Relaxed point defects in Sc4CN (P2/m)

Each is one defect in a periodic cell, named by the atoms that it adds and removes. Nearby atoms may have rearranged, and its site needn't be the most stable one. Unless it was free, the lattice is the bulk crystal's, which may come from another functional.

One interstitial He atom (C8HeN8Sc32, net moment 0.1 μB), relaxed in r2SCAN with the lattice free:
49
Lattice="-5.4571 -6.5704 -5.7147 -5.5088 -6.5704 5.6283 -5.5088 6.5705 5.6282" pbc="T T T"
N -5.426 -4.937 -2.867
Sc -6.648 -6.577 -1.926
Sc -6.672 -3.303 -1.946
Sc -9.673 -11.505 -1.026
Sc -9.675 -8.225 -1.03
Sc -9.673 -4.946 -1.026
Sc -4.196 -4.933 -0.985
Sc -9.69 -1.655 -1.03
Sc -4.258 -1.655 -0.994
He -2.016 -1.655 -0.943
C -10.924 -9.869 -0.077
C -10.924 -6.581 -0.077
C -10.935 -3.294 -0.077
C -10.935 -0.015 -0.077
C -5.452 -3.294 -0.038
C -5.452 -0.016 -0.038
Sc -6.684 -4.936 0.915
Sc -6.699 -1.655 0.923
Sc -9.715 -9.863 1.833
Sc -9.715 -6.588 1.833
Sc -9.703 -3.307 1.838
Sc -9.703 -0.003 1.838
Sc -4.224 -3.294 1.864
Sc -4.224 -0.016 1.864
N -10.952 -8.225 2.76
N -10.935 -4.944 2.761
N -5.444 -4.925 2.798
N -10.925 -1.655 2.775
N -5.449 -1.655 2.798
N -5.444 1.616 2.798
Sc -12.181 -6.577 3.682
Sc -6.642 -6.518 3.701
Sc -12.157 -3.303 3.703
Sc -6.674 -3.285 3.729
Sc -6.674 -0.025 3.729
Sc -6.642 3.208 3.701
Sc -9.705 -4.947 4.643
Sc -9.701 -1.655 4.647
C -10.948 -3.297 5.602
C -10.948 -0.012 5.602
Sc -12.193 -4.944 6.543
Sc -6.712 -4.942 6.592
Sc -12.194 -1.655 6.559
Sc -6.713 -1.655 6.59
Sc -6.712 1.632 6.592
Sc -6.671 4.916 6.663
Sc -9.731 -3.298 7.498
Sc -9.731 -0.011 7.498
N -10.981 -1.655 8.444

One interstitial F atom (C12FN12Sc48, net moment 1.9 μB), relaxed in r2SCAN with the lattice free:
73
Lattice="-10.9576 0 -5.7648 -10.9093 0 -17.1136 -21.9394 -9.8577 -5.8553" pbc="T T T"
N -38.345 -8.22 -25.87
Sc -34.067 -6.569 -24.871
Sc -37.111 -8.235 -23.991
Sc -31.611 -4.931 -23.921
C -32.85 -6.578 -22.964
C -27.369 -3.288 -22.931
Sc -34.099 -8.219 -22.013
Sc -28.618 -4.931 -21.984
Sc -23.114 -1.648 -21.929
Sc -31.637 -6.581 -21.056
Sc -26.159 -6.586 -21.046
Sc -26.162 -3.291 -21.016
Sc -20.653 -0.007 -20.971
N -32.867 -8.222 -20.13
N -27.382 -4.942 -20.105
N -21.885 -4.931 -20.039
N -21.886 -1.648 -20.047
Sc -28.615 -6.588 -19.183
Sc -23.099 -3.292 -19.133
Sc -17.641 -0.009 -19.079
Sc -31.635 -8.222 -18.246
Sc -26.172 -4.957 -18.235
Sc -20.653 -1.648 -18.158
Sc -15.185 -1.648 -18.104
C -27.396 -6.586 -17.274
C -21.92 -3.296 -17.205
C -16.412 -0.008 -17.166
C -10.915 -0.003 -17.112
Sc -28.642 -8.222 -16.31
Sc -23.131 -4.952 -16.237
Sc -17.667 -1.648 -16.209
Sc -26.184 -6.567 -15.372
Sc -20.677 -3.294 -15.294
Sc -15.204 -0.004 -15.251
N -27.406 -8.211 -14.43
N -21.905 -4.944 -14.359
N -16.43 -1.648 -14.335
Sc -23.134 -6.584 -13.432
Sc -17.667 -3.294 -13.412
Sc -12.142 -0.003 -13.368
Sc -26.196 -8.196 -12.56
Sc -20.672 -4.937 -12.482
Sc -15.238 -1.648 -12.439
C -27.446 -9.85 -11.597
C -21.917 -6.575 -11.525
C -16.465 -3.303 -11.507
C -10.962 0.001 -11.44
Sc -28.678 -8.212 -10.64
Sc -23.155 -8.201 -10.563
Sc -17.696 -4.941 -10.55
F -14.218 -1.648 -10.533
Sc -12.142 -1.648 -10.464
Sc -20.703 -6.572 -9.617
Sc -15.268 -3.291 -9.601
Sc -9.72 -0.001 -9.529
N -21.929 -8.209 -8.685
N -16.454 -4.933 -8.666
N -10.956 -1.648 -8.591
Sc -23.145 -9.845 -7.751
Sc -17.682 -6.565 -7.744
Sc -17.689 -3.286 -7.731
Sc -12.163 -3.308 -7.661
Sc -6.709 -0.001 -7.647
Sc -20.696 -8.216 -6.808
Sc -15.22 -4.918 -6.787
Sc -9.718 -1.648 -6.719
C -16.463 -6.567 -5.835
C -10.963 -3.292 -5.763
Sc -12.208 -4.934 -4.809
Sc -6.785 -1.648 -4.78
Sc -9.744 -3.288 -3.857
Sc -4.311 -0.004 -3.836
N -5.505 -1.648 -2.9

One interstitial H atom (C12HN12Sc48), relaxed in r2SCAN with the lattice free:
73
Lattice="-10.7803 -1.6592 -4.7806 -9.7501 -1.7341 -16.0619 -23.5257 -12.9974 -3.9953" pbc="T T T"
N -38.411 -13.951 -22.435
Sc -33.818 -11.328 -22.034
Sc -39.939 -15.381 -21.631
Sc -25.117 -6.03 -21.26
Sc -31.241 -10.068 -20.86
Sc -37.375 -14.103 -20.449
C -26.66 -7.445 -20.442
C -32.794 -11.496 -20.034
Sc -22.081 -4.827 -20
Sc -28.215 -8.875 -19.617
Sc -34.343 -12.921 -19.206
Sc -19.505 -3.561 -18.848
Sc -26.122 -10.848 -18.466
Sc -25.641 -7.614 -18.438
Sc -31.765 -11.659 -18.031
N -21.032 -4.997 -18.041
N -27.163 -9.047 -17.633
N -33.291 -13.096 -17.226
Sc -22.554 -6.434 -17.23
Sc -28.688 -10.483 -16.828
Sc -34.814 -14.53 -16.42
Sc -19.977 -5.169 -16.058
C -9.771 -1.738 -16.067
Sc -26.114 -9.217 -15.65
C -15.379 -2.552 -15.637
Sc -32.238 -13.268 -15.244
C -21.53 -6.599 -15.231
C -27.66 -10.651 -14.826
Sc -16.947 -3.975 -14.811
Sc -23.079 -8.028 -14.406
Sc -29.21 -12.082 -14.002
Sc -14.374 -2.716 -13.629
Sc -20.505 -6.762 -13.227
Sc -26.638 -10.815 -12.823
N -15.898 -4.149 -12.826
N -22.033 -8.195 -12.42
N -28.159 -12.25 -12.016
Sc -17.428 -5.582 -12.021
Sc -23.552 -9.634 -11.613
Sc -29.688 -13.682 -11.208
Sc -14.851 -4.322 -10.845
Sc -20.98 -8.366 -10.435
C -10.266 -1.7 -10.425
Sc -27.111 -12.418 -10.034
C -16.4 -5.75 -10.02
C -22.529 -9.801 -9.613
Sc -11.814 -3.13 -9.606
Sc -17.952 -7.182 -9.196
Sc -24.077 -11.23 -8.791
Sc -29.726 -12.041 -8.356
Sc -9.242 -1.871 -8.423
Sc -15.376 -5.922 -8.02
Sc -21.503 -9.971 -7.611
N -10.784 -3.298 -7.616
N -16.898 -7.352 -7.211
N -23.033 -11.404 -6.804
N -22.546 -8.163 -6.78
Sc -12.29 -4.75 -6.819
Sc -18.424 -8.785 -6.405
Sc -17.939 -5.545 -6.381
Sc -24.547 -12.82 -6.008
Sc -9.729 -3.47 -5.635
Sc -15.848 -7.523 -5.229
C -5.132 -0.853 -5.211
Sc -21.979 -11.574 -4.82
C -11.285 -4.896 -4.811
C -17.396 -8.952 -4.404
Sc -6.686 -2.283 -4.386
Sc -12.817 -6.336 -3.98
Sc -4.11 -1.02 -3.226
Sc -10.241 -5.071 -2.811
N -5.619 -2.453 -2.402
H -2.823 -1.227 -1.245

One interstitial Co atom (C12CoN12Sc48), relaxed in r2SCAN with the lattice free:
73
Lattice="-11.5126 -0.0001 -6.6674 -12.4066 -0.0007 -17.987 -22.5786 -9.8463 -7.6745" pbc="T T T"
N -40.726 -8.212 -29.487
Sc -39.367 -8.236 -27.686
Sc -36.293 -6.554 -27.012
C -40.592 -9.827 -26.663
C -29.526 -3.304 -25.656
C -34.854 -9.827 -25.196
C -34.944 -6.569 -25.209
Sc -39.181 -9.844 -24.858
Co -26.657 -1.642 -24.922
Sc -30.631 -4.937 -24.577
Sc -36.078 -8.236 -24.173
Sc -28.116 -3.287 -23.851
Sc -33.555 -6.577 -23.411
Sc -24.985 -1.642 -23.143
N -29.231 -4.952 -22.802
N -34.719 -8.212 -22.372
Sc -30.377 -6.577 -21.781
N -23.653 -4.919 -21.364
N -23.634 -1.642 -21.335
Sc -27.847 -4.941 -21.031
Sc -19.326 -0.004 -20.803
Sc -33.32 -8.202 -20.6
Sc -24.78 -3.282 -20.316
C -28.989 -6.568 -19.983
Sc -22.254 -4.929 -19.593
Sc -22.253 -1.642 -19.582
Sc -30.184 -8.193 -18.917
C -23.433 -3.284 -18.53
Sc -27.64 -6.554 -18.18
Sc -19.131 -1.642 -17.923
Sc -33.105 -9.835 -17.744
Sc -24.573 -4.941 -17.493
N -28.784 -8.178 -17.142
Sc -22.04 -3.295 -16.737
Sc -29.933 -9.835 -16.127
N -17.779 -1.642 -16.119
N -23.189 -4.952 -15.723
Sc -10.963 -0.004 -15.707
Sc -27.4 -8.189 -15.371
Sc -18.868 -3.295 -15.12
Sc -24.333 -6.576 -14.685
Sc -16.34 -1.642 -14.4
Sc -21.789 -4.937 -13.947
Sc -13.267 -0.002 -13.649
Sc -29.719 -8.201 -13.272
C -17.474 -3.284 -13.327
C -22.984 -6.562 -12.882
Sc -18.653 -4.929 -12.264
C -11.92 0 -11.863
Sc -24.126 -8.189 -11.833
Sc -16.128 -3.282 -11.541
Sc -21.596 -6.553 -11.084
Sc -13.054 -1.642 -10.79
N -17.254 -4.918 -10.493
N -22.742 -8.178 -10.063
Sc -18.418 -6.553 -9.454
Sc -18.432 -3.28 -9.483
N -11.615 -1.642 -9.071
Sc -23.857 -9.843 -9.014
Sc -15.895 -4.895 -8.691
Sc -21.342 -8.193 -8.287
Sc -12.791 -3.287 -8.007
C -17.029 -6.562 -7.655
Sc -10.264 -1.642 -7.268
C -5.961 0 -6.66
C -11.381 -3.304 -6.202
Sc -15.68 -6.576 -5.853
Sc -7.142 -1.642 -5.608
Sc -12.606 -4.894 -5.179
Sc -4.615 -0.002 -4.874
Sc -10.069 -3.28 -4.388
N -5.761 -1.642 -3.855
Sc -4.409 -1.642 -2.047

One interstitial Ni atom (C12N12NiSc48), relaxed in r2SCAN with the lattice free:
73
Lattice="-10.9741 0 -5.7467 -10.9064 0 -17.0967 -21.982 -9.8645 -5.8184" pbc="T T T"
N -38.39 -8.223 -25.813
Sc -34.086 -6.578 -24.836
Sc -37.208 -8.187 -23.94
Sc -31.629 -4.932 -23.885
C -32.87 -6.568 -22.934
C -27.405 -3.302 -22.89
Sc -34.075 -8.187 -21.955
Sc -28.647 -4.938 -21.939
Sc -23.068 -1.683 -21.884
Sc -31.656 -6.558 -21.011
Sc -26.184 -6.569 -20.992
Sc -26.189 -3.292 -20.988
Sc -20.642 -0.003 -20.934
N -32.894 -8.223 -20.083
N -27.405 -4.926 -20.06
N -21.886 -1.647 -20.011
Sc -28.653 -6.558 -19.138
Sc -23.118 -3.301 -19.086
Sc -17.652 -0.003 -19.072
Sc -31.674 -8.217 -18.209
Sc -26.184 -4.926 -18.174
Sc -20.666 -1.652 -18.137
Sc -15.226 -1.682 -18.122
C -27.439 -6.568 -17.215
C -21.917 -3.291 -17.183
C -16.501 -0.003 -17.155
Ni -13.66 -0.003 -17.129
Sc -28.696 -8.214 -16.266
Sc -23.152 -4.926 -16.228
Sc -17.689 -1.656 -16.194
Sc -26.223 -6.578 -15.313
Sc -20.695 -3.287 -15.276
Sc -15.261 -0.003 -15.202
N -27.45 -8.216 -14.381
N -21.931 -4.926 -14.342
N -16.443 -1.654 -14.309
Sc -23.152 -6.569 -13.411
Sc -17.666 -3.287 -13.38
Sc -12.143 -0.003 -13.344
Sc -26.215 -8.218 -12.489
Sc -20.689 -4.938 -12.464
Sc -15.207 -1.651 -12.418
C -21.951 -6.579 -11.508
C -16.445 -3.291 -11.472
C -10.948 -0.003 -11.443
Sc -28.703 -8.218 -10.59
Sc -23.189 -8.218 -10.563
Sc -23.185 -4.944 -10.553
Sc -17.706 -4.932 -10.517
Sc -12.181 -1.651 -10.491
Sc -20.729 -6.583 -9.601
Sc -15.243 -3.301 -9.57
Sc -9.715 -0.003 -9.543
N -21.953 -8.216 -8.671
N -21.964 -4.944 -8.667
N -16.465 -4.944 -8.638
N -10.945 -1.654 -8.6
Sc -17.7 -6.583 -7.705
Sc -17.713 -3.311 -7.717
Sc -12.172 -3.292 -7.668
Sc -12.127 -0.003 -7.708
Sc -6.699 -0.003 -7.619
Sc -20.707 -8.214 -6.787
Sc -15.244 -4.944 -6.752
Sc -9.699 -1.656 -6.715
C -16.479 -6.579 -5.797
C -10.956 -3.302 -5.765
C -10.888 -0.003 -5.754
C -5.465 -0.003 -5.719
Sc -6.721 -1.652 -4.772
Sc -9.742 -3.311 -3.842
Sc -4.27 -0.003 -3.818
N -5.502 -1.647 -2.898

One interstitial O atom (C12N12OSc48), relaxed in r2SCAN with the lattice free:
73
Lattice="-11.1095 0.8211 -6.1805 -11.5166 0.7973 -17.4818 -21.2737 -8.1391 -6.717" pbc="T T T"
Sc -31.956 -2.756 -25.883
Sc -39.505 -6.615 -25.617
C -33.03 -4.484 -24.89
Sc -34.11 -6.213 -23.909
C -38.24 -6.515 -23.752
Sc -31.744 -4.392 -23.048
Sc -21.334 1.305 -22.526
Sc -28.638 -5.821 -22.222
Sc -28.901 -2.543 -22.224
N -32.801 -6.113 -22.072
Sc -36.961 -6.426 -21.889
N -22.389 -0.417 -21.539
Sc -26.299 -4.004 -21.374
Sc -23.448 -2.128 -20.555
N -27.348 -5.712 -20.396
N -27.604 -2.448 -20.395
Sc -31.514 -6.02 -20.226
Sc -21.103 -0.316 -19.692
Sc -28.663 -4.171 -19.416
Sc -17.986 -1.734 -18.901
C -22.179 -2.042 -18.709
Sc -26.052 -5.622 -18.58
Sc -26.3 -2.364 -18.578
Sc -33.938 -6.251 -18.216
Sc -15.639 0.083 -18.014
Sc -23.245 -3.756 -17.711
C -27.377 -4.076 -17.573
C -16.718 -1.642 -17.037
Sc -20.896 -1.934 -16.87
Sc -28.452 -5.797 -16.576
Sc -18.042 -0.101 -16.041
N -21.94 -3.672 -15.887
Sc -26.098 -3.962 -15.723
Sc -15.439 -1.541 -15.174
Sc -22.996 -5.403 -14.906
Sc -23.241 -2.144 -14.903
N -27.155 -5.698 -14.747
Sc -12.585 0.304 -14.397
N -16.736 -0.003 -14.21
Sc -20.643 -3.577 -14.052
Sc -28.199 -7.433 -13.756
Sc -17.788 -1.71 -13.223
C -21.727 -5.299 -13.06
Sc -25.851 -5.588 -12.93
C -11.321 0.399 -12.527
Sc -15.388 0.098 -12.322
Sc -23.04 -3.767 -12.061
C -26.907 -7.323 -11.924
Sc -12.425 -1.276 -11.502
C -16.495 -1.63 -11.391
Sc -20.443 -5.215 -11.219
Sc -10.02 0.497 -10.685
O -13.919 0.205 -10.515
Sc -17.575 -3.339 -10.391
N -21.512 -6.926 -10.239
N -21.736 -3.654 -10.237
Sc -25.589 -7.282 -10.107
N -11.101 -1.225 -9.706
Sc -15.187 -1.476 -9.573
Sc -22.793 -5.361 -9.254
Sc -12.428 0.312 -8.776
N -16.284 -3.254 -8.564
Sc -20.206 -6.837 -8.417
Sc -9.795 -1.122 -7.884
Sc -17.351 -4.977 -7.585
C -10.855 -2.855 -6.876
C -11.113 0.411 -6.877
Sc -14.989 -3.15 -6.748
Sc -12.182 -1.31 -5.892
C -16.064 -4.879 -5.742
Sc -9.568 -2.756 -5.036
Sc -6.721 -0.909 -4.212
N -5.404 -0.811 -2.382

One interstitial Cl atom (C12ClN12Sc48), relaxed in r2SCAN with the lattice free:
73
Lattice="-8.5806 0.0018 14.8512 -9.5047 9.8514 9.2549 -19.0105 0.0027 18.5117" pbc="T T T"
C -4.726 0.002 4.612
C -4.727 3.282 4.614
Sc -5.798 1.642 5.756
Sc -5.811 4.916 5.756
Sc -5.341 0.008 8.532
C -9.476 0.003 9.245
C -9.474 3.283 9.242
C -9.447 6.556 9.247
Sc -10.537 1.646 10.385
Sc -10.532 4.928 10.387
Sc -10.453 8.209 10.43
Sc -7.945 0.001 10.907
Sc -7.951 3.289 10.911
N -8.989 1.665 12.027
Sc -9.998 0.054 13.129
Sc -10.061 3.288 13.166
C -14.232 3.286 13.87
C -14.23 6.566 13.868
Sc -15.317 1.653 15.012
Sc -15.303 4.926 15.012
Sc -15.305 8.21 15.004
Sc -12.722 3.289 15.542
Sc -12.723 6.567 15.539
Sc -12.784 0.054 15.579
N -13.803 8.21 16.648
N -13.794 1.666 16.681
N -13.773 4.926 16.664
Sc -14.837 0.002 17.801
Sc -14.831 3.29 17.796
Sc -14.846 6.561 17.787
Sc -12.245 1.647 18.323
C -18.952 0.014 18.503
C -18.98 3.286 18.498
C -18.981 6.567 18.5
Sc -20.037 1.642 19.643
Sc -20.042 4.924 19.641
Sc -20.041 8.211 19.643
Sc -17.442 0.01 20.176
Sc -17.457 3.281 20.167
Sc -17.45 6.569 20.163
N -18.515 1.644 21.3
N -18.494 4.905 21.283
N -18.502 8.211 21.284
Sc -19.564 0.004 22.425
Sc -19.566 3.282 22.422
Sc -19.503 6.516 22.385
Sc -16.974 8.211 22.947
Sc -16.984 1.644 22.952
Sc -16.971 4.918 22.951
Cl -20.896 8.211 23.609
Sc -24.818 8.211 24.272
Sc -22.229 0.004 24.795
Sc -22.227 3.282 24.798
Sc -22.289 6.517 24.834
N -23.278 1.645 25.92
N -23.299 4.906 25.936
N -23.291 8.211 25.935
Sc -24.336 3.282 27.052
Sc -24.342 6.57 27.056
Sc -21.756 1.643 27.577
Sc -21.75 4.925 27.578
Sc -21.751 8.211 27.576
C -22.841 0.015 28.717
Sc -26.947 6.563 29.432
N -28.02 4.928 30.555
N -27.989 8.212 30.57
Sc -29.069 6.569 31.68
Sc -26.476 1.655 32.207
Sc -26.489 4.929 32.207
Sc -26.487 8.212 32.214
Sc -31.261 4.931 36.833
Sc -31.339 8.213 36.788
C -32.346 6.56 37.972

One interstitial B atom (BC12N12Sc48), relaxed in r2SCAN with the lattice free:
73
Lattice="-10.8198 1.6676 -4.7838 -9.7828 1.7445 -16.08 -20.7016 -6.4384 -3.8446" pbc="T T T"
N -36.113 -2.263 -22.348
Sc -31.94 -1.678 -21.992
C -25.736 0.935 -20.436
C -30.917 -1.494 -19.978
Sc -21.622 1.56 -20.038
Sc -26.802 -0.876 -19.588
Sc -31.986 -3.308 -19.124
Sc -24.224 -2.141 -18.4
N -20.566 1.722 -18.059
Sc -29.894 -1.325 -17.978
Sc -29.407 -4.572 -17.94
Sc -16.424 2.357 -17.688
N -25.755 -0.704 -17.604
Sc -35.073 -3.763 -17.522
Sc -21.611 -0.09 -17.223
N -30.933 -3.131 -17.144
Sc -26.797 -2.499 -16.758
Sc -13.848 1.082 -16.524
Sc -19.029 -1.358 -16.052
Sc -19.509 1.887 -16.073
C -15.401 2.516 -15.677
Sc -24.215 -3.773 -15.592
Sc -24.709 -0.518 -15.604
Sc -29.88 -2.955 -15.156
C -20.563 0.069 -15.23
C -25.769 -2.351 -14.758
Sc -16.466 0.702 -14.841
Sc -21.653 -1.727 -14.377
Sc -26.834 -4.159 -13.914
Sc -13.89 -0.561 -13.652
Sc -19.558 0.252 -13.225
N -15.433 0.871 -12.865
Sc -24.741 -2.181 -12.752
N -20.601 -1.557 -12.385
Sc -11.272 1.495 -12.447
Sc -29.926 -4.611 -12.304
Sc -16.464 -0.925 -12.015
N -25.783 -3.99 -11.93
Sc -21.645 -3.36 -11.55
Sc -27.31 -2.565 -11.111
Sc -14.356 1.044 -10.82
C -10.185 1.671 -10.49
Sc -19.551 -1.378 -10.402
C -15.492 -0.807 -10.029
Sc -24.736 -3.835 -9.929
C -20.601 -3.179 -9.556
Sc -11.331 -0.121 -9.598
Sc -16.987 0.665 -9.179
Sc -16.502 -2.583 -9.142
B -13.099 1.246 -8.795
Sc -21.69 -5.043 -8.684
Sc -22.173 -1.768 -8.729
Sc -27.356 -4.196 -8.253
Sc -14.388 -0.571 -8.015
Sc -19.591 -3.035 -7.552
N -10.209 0.004 -7.607
Sc -6.123 0.633 -7.256
N -15.47 -2.437 -7.157
Sc -24.748 -5.489 -7.102
Sc -11.31 -1.772 -6.802
Sc -11.81 1.453 -6.849
N -20.584 -4.809 -6.693
N -21.119 -1.598 -6.739
Sc -16.974 -0.981 -6.368
Sc -9.216 0.195 -5.635
C -5.165 0.827 -5.27
Sc -14.397 -2.246 -5.184
C -10.286 -1.622 -4.789
C -10.747 1.626 -4.786
Sc -19.582 -4.678 -4.721
C -15.468 -4.049 -4.328
Sc -9.261 -1.458 -2.788
N -5.178 -0.843 -2.386

One interstitial S atom (C12N12SSc48), relaxed in r2SCAN with the lattice free:
73
Lattice="-8.5842 0.0022 14.8472 -9.5115 9.8514 9.25 -19.0243 0.0033 18.5023" pbc="T T T"
C -4.728 3.283 4.641
Sc -5.812 1.65 5.787
Sc -5.798 4.923 5.781
Sc -5.329 0.001 8.57
C -9.427 0.018 9.273
C -9.479 3.284 9.266
C -9.481 6.563 9.269
Sc -10.535 1.635 10.41
Sc -10.543 4.92 10.413
Sc -10.54 8.207 10.415
Sc -7.938 0.003 10.947
Sc -7.956 3.275 10.935
N -9.012 1.64 12.07
Sc -10.065 3.28 13.19
C -14.24 3.28 13.892
Sc -15.31 1.641 15.033
Sc -15.324 4.914 15.037
Sc -15.328 8.208 15.037
Sc -12.726 3.281 15.564
Sc -12.781 6.534 15.584
N -13.779 1.641 16.685
N -13.802 4.9 16.704
N -13.808 8.208 16.71
Sc -14.853 0.004 17.808
Sc -14.835 3.276 17.82
Sc -14.841 6.563 17.82
Sc -12.256 1.636 18.345
C -18.991 3.281 18.517
C -18.938 6.548 18.524
C -13.365 0.019 19.482
Sc -20.055 1.645 19.664
Sc -20.047 4.931 19.661
Sc -19.983 8.208 19.686
Sc -17.462 0.004 20.185
Sc -17.468 3.291 20.186
Sc -17.45 6.563 20.197
N -18.501 1.667 21.301
N -18.523 4.926 21.32
N -18.488 8.209 21.336
Sc -19.522 0.032 22.421
Sc -19.577 3.286 22.441
Sc -19.575 6.568 22.443
Sc -19.575 9.849 22.443
Sc -16.979 1.653 22.968
Sc -16.993 4.925 22.972
Sc -16.99 8.209 22.981
C -23.75 6.566 23.14
C -23.75 9.853 23.139
Sc -24.824 8.209 24.274
Sc -22.294 0.033 24.836
Sc -22.238 3.286 24.815
Sc -22.239 6.569 24.812
Sc -22.239 9.85 24.812
N -23.291 4.926 25.936
N -23.326 8.209 25.919
N -23.315 1.667 25.956
Sc -24.347 3.292 27.071
Sc -24.365 6.564 27.059
Sc -21.76 1.646 27.593
Sc -21.768 4.932 27.596
Sc -21.831 8.209 27.569
C -28.505 9.853 27.771
C -22.876 6.549 28.732
Sc -26.974 6.565 29.436
N -28.006 8.21 30.546
N -28.012 4.902 30.552
Sc -29.033 6.537 31.672
Sc -26.505 1.644 32.224
Sc -26.491 4.916 32.219
Sc -26.487 8.21 32.218
S -30.419 8.211 32.879
Sc -31.272 4.925 36.843
Sc -31.274 8.211 36.841
